Relaxed structures from a DFT study of SiH adsorbed on Si-terminated TaSi2(10-12)

They can include metastable forms and reference structures, such as a clean host or a free molecule. Learned potentials proposed many of the starting structures, and made any amorphous part.

A slab (HSi61Ta27), relaxed in rev-vdW-DF2 with the first 45 atoms held:
89
Lattice="14.3049 0 0 -4.6427 10.6756 0 0 0 22.5" pbc="T T F"
Si 10.787 1.638 6
Si 6.519 2.264 6.038
Si -0.298 5.197 6
Si 9.74 5.822 6.038
Si 2.923 8.755 6
Si -1.344 9.381 6.038
Si 13.721 0.529 6.488
Si 2.636 4.087 6.488
Si 5.857 7.646 6.488
Ta 8.317 0.564 6.88
Si 4.068 1.101 6.86
Ta 11.538 4.123 6.88
Si 7.289 4.66 6.86
Ta 0.454 7.681 6.88
Si 10.509 8.218 6.86
Ta 0.257 3.004 7.31
Ta 3.478 6.563 7.31
Ta 6.698 10.121 7.31
Ta 1.67 0.107 7.74
Ta 4.891 3.665 7.74
Ta 8.112 7.224 7.74
Si 9.069 3.049 7.759
Si -2.015 6.607 7.759
Si 1.205 10.166 7.759
Si 12.182 1.921 8.132
Si 1.098 5.48 8.132
Si 4.319 9.038 8.132
Si 6.761 2.045 8.581
Si 2.493 2.671 8.62
Si 9.981 5.604 8.581
Si 5.714 6.229 8.62
Si -1.103 9.162 8.581
Si 8.935 9.788 8.62
Si 9.695 0.936 9.069
Si -1.389 4.494 9.069
Si 1.831 8.053 9.069
Si 0.042 1.508 9.442
Si 3.263 5.067 9.442
Si 6.483 8.625 9.442
Ta 4.291 0.971 9.461
Ta 7.512 4.53 9.461
Ta 10.733 8.088 9.461
Ta 10.536 3.411 9.891
Ta -0.548 6.97 9.891
Ta 2.672 10.528 9.891
Si 5.046 3.445 10.309
Ta 0.865 4.066 10.3
Si 8.263 7.007 10.316
Ta 4.074 7.628 10.29
Si -2.802 10.572 10.31
Ta 11.959 0.51 10.352
Si 8.182 2.329 10.701
Si 11.412 5.88 10.688
Si 0.314 9.441 10.698
Si 12.761 3.087 11.184
Si 1.69 6.635 11.168
Si 9.2 9.585 11.167
Si 4.914 10.206 11.174
Si 2.717 2.465 11.258
Si 5.926 6.026 11.259
Si 5.648 1.365 11.712
Si 8.868 4.921 11.714
Si -2.211 8.46 11.727
Ta 0.302 1.452 12
Ta 3.509 4.97 12.026
Ta 6.74 8.53 12.037
Si 10.382 1.933 12.219
Si -0.683 5.494 12.208
Si 2.541 9.044 12.2
Ta 3.326 0.228 12.4
Ta 6.53 3.789 12.382
Ta 9.746 7.359 12.387
Ta 7.911 0.91 12.84
Ta 11.129 4.478 12.834
Ta 0.042 8.034 12.843
Si 1.113 3.847 12.943
Si 4.357 7.384 12.93
Si 12.267 0.363 13.009
Si -3.718 9.846 13.22
Si 4.145 2.661 13.253
Si 7.368 6.189 13.268
Si 12.801 2.701 13.616
Si 8.86 3.314 13.62
Si 1.682 6.212 13.572
Si -2.218 6.858 13.622
Si 4.907 9.763 13.578
Si 1.004 10.427 13.61
Si 8.447 9.005 14.055
H 8.124 8.95 15.518

A slab (HSi61Ta27), relaxed in rev-vdW-DF2 with the first 45 atoms held:
89
Lattice="14.3049 0 0 -4.6427 10.6756 0 0 0 22.5" pbc="T T F"
Si 10.787 1.638 6
Si 6.519 2.264 6.038
Si -0.298 5.197 6
Si 9.74 5.822 6.038
Si 2.923 8.755 6
Si -1.344 9.381 6.038
Si 13.721 0.529 6.488
Si 2.636 4.087 6.488
Si 5.857 7.646 6.488
Ta 8.317 0.564 6.88
Si 4.068 1.101 6.86
Ta 11.538 4.123 6.88
Si 7.289 4.66 6.86
Ta 0.454 7.681 6.88
Si 10.509 8.218 6.86
Ta 0.257 3.004 7.31
Ta 3.478 6.563 7.31
Ta 6.698 10.121 7.31
Ta 1.67 0.107 7.74
Ta 4.891 3.665 7.74
Ta 8.112 7.224 7.74
Si 9.069 3.049 7.759
Si -2.015 6.607 7.759
Si 1.205 10.166 7.759
Si 12.182 1.921 8.132
Si 1.098 5.48 8.132
Si 4.319 9.038 8.132
Si 6.761 2.045 8.581
Si 2.493 2.671 8.62
Si 9.981 5.604 8.581
Si 5.714 6.229 8.62
Si -1.103 9.162 8.581
Si 8.935 9.788 8.62
Si 9.695 0.936 9.069
Si -1.389 4.494 9.069
Si 1.831 8.053 9.069
Si 0.042 1.508 9.442
Si 3.263 5.067 9.442
Si 6.483 8.625 9.442
Ta 4.291 0.971 9.461
Ta 7.512 4.53 9.461
Ta 10.733 8.088 9.461
Ta 10.536 3.411 9.891
Ta -0.548 6.97 9.891
Ta 2.672 10.528 9.891
Ta 11.937 0.511 10.29
Si 5.062 3.455 10.31
Si 8.266 7.003 10.309
Ta 4.085 7.624 10.3
Si -2.821 10.566 10.316
Ta 0.875 4.068 10.351
Si 8.177 2.324 10.699
Si 11.403 5.887 10.701
Si 0.328 9.439 10.689
Si 2.759 2.468 11.168
Si 12.777 3.089 11.175
Si 1.677 6.646 11.184
Si 4.911 10.194 11.168
Si 5.939 6.023 11.258
Si 9.147 9.584 11.257
Si 5.651 1.343 11.728
Si 8.869 4.923 11.712
Si -2.216 8.479 11.713
Ta 0.299 1.414 12.038
Ta 3.522 5.012 12
Ta 6.73 8.528 12.026
Si 10.404 1.927 12.199
Si -0.703 5.492 12.22
Si 2.537 9.054 12.207
Ta 3.302 0.242 12.388
Ta 6.546 3.787 12.4
Ta 9.752 7.347 12.38
Ta 7.905 0.917 12.843
Ta 11.132 4.468 12.84
Ta 0.045 8.036 12.835
Si 12.221 0.265 12.93
Si 4.332 7.407 12.943
Si 1.184 3.926 13.008
Si 4.147 2.731 13.221
Si 7.365 6.22 13.253
Si -3.718 9.744 13.267
Si 12.772 2.646 13.579
Si 8.868 3.31 13.611
Si 1.722 6.264 13.615
Si -2.224 6.873 13.62
Si 4.902 9.77 13.572
Si 1.001 10.416 13.623
Si 2.007 1.898 14.055
H 1.683 1.838 15.516

A slab (HSi61Ta27), relaxed in rev-vdW-DF2 with the first 45 atoms held:
89
Lattice="14.3049 0 0 -4.6427 10.6756 0 0 0 22.5" pbc="T T F"
Si 10.787 1.638 6
Si 6.519 2.264 6.038
Si -0.298 5.197 6
Si 9.74 5.822 6.038
Si 2.923 8.755 6
Si -1.344 9.381 6.038
Si 13.721 0.529 6.488
Si 2.636 4.087 6.488
Si 5.857 7.646 6.488
Ta 8.317 0.564 6.88
Si 4.068 1.101 6.86
Ta 11.538 4.123 6.88
Si 7.289 4.66 6.86
Ta 0.454 7.681 6.88
Si 10.509 8.218 6.86
Ta 0.257 3.004 7.31
Ta 3.478 6.563 7.31
Ta 6.698 10.121 7.31
Ta 1.67 0.107 7.74
Ta 4.891 3.665 7.74
Ta 8.112 7.224 7.74
Si 9.069 3.049 7.759
Si -2.015 6.607 7.759
Si 1.205 10.166 7.759
Si 12.182 1.921 8.132
Si 1.098 5.48 8.132
Si 4.319 9.038 8.132
Si 6.761 2.045 8.581
Si 2.493 2.671 8.62
Si 9.981 5.604 8.581
Si 5.714 6.229 8.62
Si -1.103 9.162 8.581
Si 8.935 9.788 8.62
Si 9.695 0.936 9.069
Si -1.389 4.494 9.069
Si 1.831 8.053 9.069
Si 0.042 1.508 9.442
Si 3.263 5.067 9.442
Si 6.483 8.625 9.442
Ta 4.291 0.971 9.461
Ta 7.512 4.53 9.461
Ta 10.733 8.088 9.461
Ta 10.536 3.411 9.891
Ta -0.548 6.97 9.891
Ta 2.672 10.528 9.891
Ta 11.942 0.508 10.294
Si 5.047 3.446 10.316
Ta 0.869 4.073 10.302
Si 8.254 7.004 10.303
Ta 4.08 7.635 10.298
Si -2.808 10.556 10.309
Si 8.174 2.324 10.704
Si 11.394 5.882 10.713
Si 0.308 9.447 10.703
Si 12.795 3.053 11.148
Si 1.69 6.634 11.166
Si 9.143 9.591 11.224
Si 4.91 10.184 11.171
Si 2.708 2.463 11.258
Si 5.917 6.026 11.262
Si 8.893 4.919 11.638
Si 5.649 1.369 11.719
Si -2.232 8.466 11.736
Ta 0.302 1.406 12.023
Ta 3.509 4.97 12.024
Ta 6.733 8.518 12.018
Si 10.425 1.892 12.209
Si -0.703 5.474 12.191
Si 2.527 9.04 12.208
Ta 3.322 0.231 12.389
Ta 6.549 3.809 12.402
Ta 9.727 7.372 12.414
Ta 7.912 0.898 12.845
Ta 11.151 4.419 12.828
Ta 0.041 8.028 12.841
Si 12.232 0.226 12.941
Si 1.123 3.842 12.942
Si 4.33 7.381 12.943
Si 4.143 2.674 13.247
Si -3.736 9.821 13.224
Si 7.456 6.241 13.268
Si 12.8 2.617 13.555
Si 8.848 3.315 13.554
Si 1.693 6.22 13.57
Si 4.904 9.753 13.578
Si 1 10.433 13.625
Si -2.208 6.852 13.699
Si 9.905 5.871 14.526
H 9.792 6.048 16.009

A slab (HSi61Ta27), relaxed in rev-vdW-DF2 with the first 45 atoms held:
89
Lattice="14.3049 0 0 -4.6427 10.6756 0 0 0 22.5" pbc="T T F"
Si 10.787 1.638 6
Si 6.519 2.264 6.038
Si -0.298 5.197 6
Si 9.74 5.822 6.038
Si 2.923 8.755 6
Si -1.344 9.381 6.038
Si 13.721 0.529 6.488
Si 2.636 4.087 6.488
Si 5.857 7.646 6.488
Ta 8.317 0.564 6.88
Si 4.068 1.101 6.86
Ta 11.538 4.123 6.88
Si 7.289 4.66 6.86
Ta 0.454 7.681 6.88
Si 10.509 8.218 6.86
Ta 0.257 3.004 7.31
Ta 3.478 6.563 7.31
Ta 6.698 10.121 7.31
Ta 1.67 0.107 7.74
Ta 4.891 3.665 7.74
Ta 8.112 7.224 7.74
Si 9.069 3.049 7.759
Si -2.015 6.607 7.759
Si 1.205 10.166 7.759
Si 12.182 1.921 8.132
Si 1.098 5.48 8.132
Si 4.319 9.038 8.132
Si 6.761 2.045 8.581
Si 2.493 2.671 8.62
Si 9.981 5.604 8.581
Si 5.714 6.229 8.62
Si -1.103 9.162 8.581
Si 8.935 9.788 8.62
Si 9.695 0.936 9.069
Si -1.389 4.494 9.069
Si 1.831 8.053 9.069
Si 0.042 1.508 9.442
Si 3.263 5.067 9.442
Si 6.483 8.625 9.442
Ta 4.291 0.971 9.461
Ta 7.512 4.53 9.461
Ta 10.733 8.088 9.461
Ta 10.536 3.411 9.891
Ta -0.548 6.97 9.891
Ta 2.672 10.528 9.891
Ta 11.944 0.518 10.298
Si 5.056 3.439 10.309
Ta 0.858 4.066 10.294
Si 8.268 7.005 10.315
Ta 4.09 7.632 10.302
Si -2.83 10.562 10.304
Si 8.171 2.33 10.703
Si 11.395 5.883 10.704
Si 0.31 9.44 10.713
Si 1.711 6.612 11.148
Si 2.7 2.473 11.224
Si 12.773 3.067 11.171
Si 4.911 10.193 11.166
Si 5.928 6.021 11.258
Si 9.137 9.584 11.262
Si -2.19 8.477 11.638
Si 5.632 1.348 11.735
Si 8.87 4.927 11.719
Ta 0.29 1.401 12.018
Ta 3.522 4.964 12.023
Ta 6.729 8.529 12.025
Si 10.39 1.923 12.208
Si -0.66 5.45 12.208
Si 2.518 9.032 12.191
Ta 3.286 0.255 12.414
Ta 6.543 3.789 12.389
Ta 9.77 7.368 12.402
Ta 7.905 0.911 12.842
Ta 11.133 4.457 12.845
Ta 0.068 7.976 12.828
Si 12.192 0.263 12.943
Si 1.147 3.784 12.941
Si 4.344 7.399 12.942
Si 4.129 2.704 13.223
Si 7.364 6.232 13.247
Si -3.627 9.8 13.268
Si 12.767 2.636 13.578
Si 8.864 3.316 13.626
Si 1.717 6.175 13.556
Si -2.236 6.874 13.554
Si 4.912 9.777 13.57
Si 1.012 10.409 13.698
Si -1.182 9.428 14.525
H -1.295 9.603 16.008

A slab (HSi61Ta27), relaxed in rev-vdW-DF2 with the first 45 atoms held:
89
Lattice="14.3049 0 0 -4.6427 10.6756 0 0 0 22.5" pbc="T T F"
Si 10.787 1.638 6
Si 6.519 2.264 6.038
Si -0.298 5.197 6
Si 9.74 5.822 6.038
Si 2.923 8.755 6
Si -1.344 9.381 6.038
Si 13.721 0.529 6.488
Si 2.636 4.087 6.488
Si 5.857 7.646 6.488
Ta 8.317 0.564 6.88
Si 4.068 1.101 6.86
Ta 11.538 4.123 6.88
Si 7.289 4.66 6.86
Ta 0.454 7.681 6.88
Si 10.509 8.218 6.86
Ta 0.257 3.004 7.31
Ta 3.478 6.563 7.31
Ta 6.698 10.121 7.31
Ta 1.67 0.107 7.74
Ta 4.891 3.665 7.74
Ta 8.112 7.224 7.74
Si 9.069 3.049 7.759
Si -2.015 6.607 7.759
Si 1.205 10.166 7.759
Si 12.182 1.921 8.132
Si 1.098 5.48 8.132
Si 4.319 9.038 8.132
Si 6.761 2.045 8.581
Si 2.493 2.671 8.62
Si 9.981 5.604 8.581
Si 5.714 6.229 8.62
Si -1.103 9.162 8.581
Si 8.935 9.788 8.62
Si 9.695 0.936 9.069
Si -1.389 4.494 9.069
Si 1.831 8.053 9.069
Si 0.042 1.508 9.442
Si 3.263 5.067 9.442
Si 6.483 8.625 9.442
Ta 4.291 0.971 9.461
Ta 7.512 4.53 9.461
Ta 10.733 8.088 9.461
Ta 10.536 3.411 9.891
Ta -0.548 6.97 9.891
Ta 2.672 10.528 9.891
Si 5.052 3.441 10.306
Ta 0.87 4.079 10.3
Si 8.27 7.002 10.311
Ta 4.081 7.631 10.295
Si -2.814 10.576 10.308
Ta 11.954 0.512 10.355
Si 8.177 2.324 10.697
Si 11.402 5.876 10.695
Si 0.316 9.444 10.691
Si 2.726 2.455 11.238
Si 12.766 3.041 11.222
Si 5.907 5.994 11.241
Si 1.696 6.637 11.156
Si 4.89 10.197 11.171
Si 9.139 9.594 11.312
Si 5.644 1.368 11.714
Si 8.871 4.915 11.724
Si -2.205 8.453 11.686
Ta 0.345 1.446 11.995
Ta 3.493 4.96 12.034
Ta 6.683 8.484 11.989
Si 10.362 1.97 12.225
Si -0.697 5.534 12.174
Si 2.508 9.047 12.184
Ta 3.336 0.217 12.382
Ta 6.541 3.784 12.388
Ta 9.76 7.341 12.384
Ta 7.899 0.916 12.836
Ta 11.148 4.489 12.847
Ta 0.038 8.051 12.836
Si 1.101 3.96 12.925
Si 4.328 7.391 12.931
Si 11.773 0.16 13.063
Si 7.354 6.221 13.228
Si 4.134 2.651 13.251
Si -3.69 9.849 13.297
Si 8.859 3.333 13.648
Si 1.763 6.332 13.576
Si -2.228 6.891 13.633
Si 4.855 9.721 13.591
Si 0.998 10.448 13.621
Si -1.104 3.049 13.668
Si 13.61 0.703 14.328
H 13.677 0.718 15.818
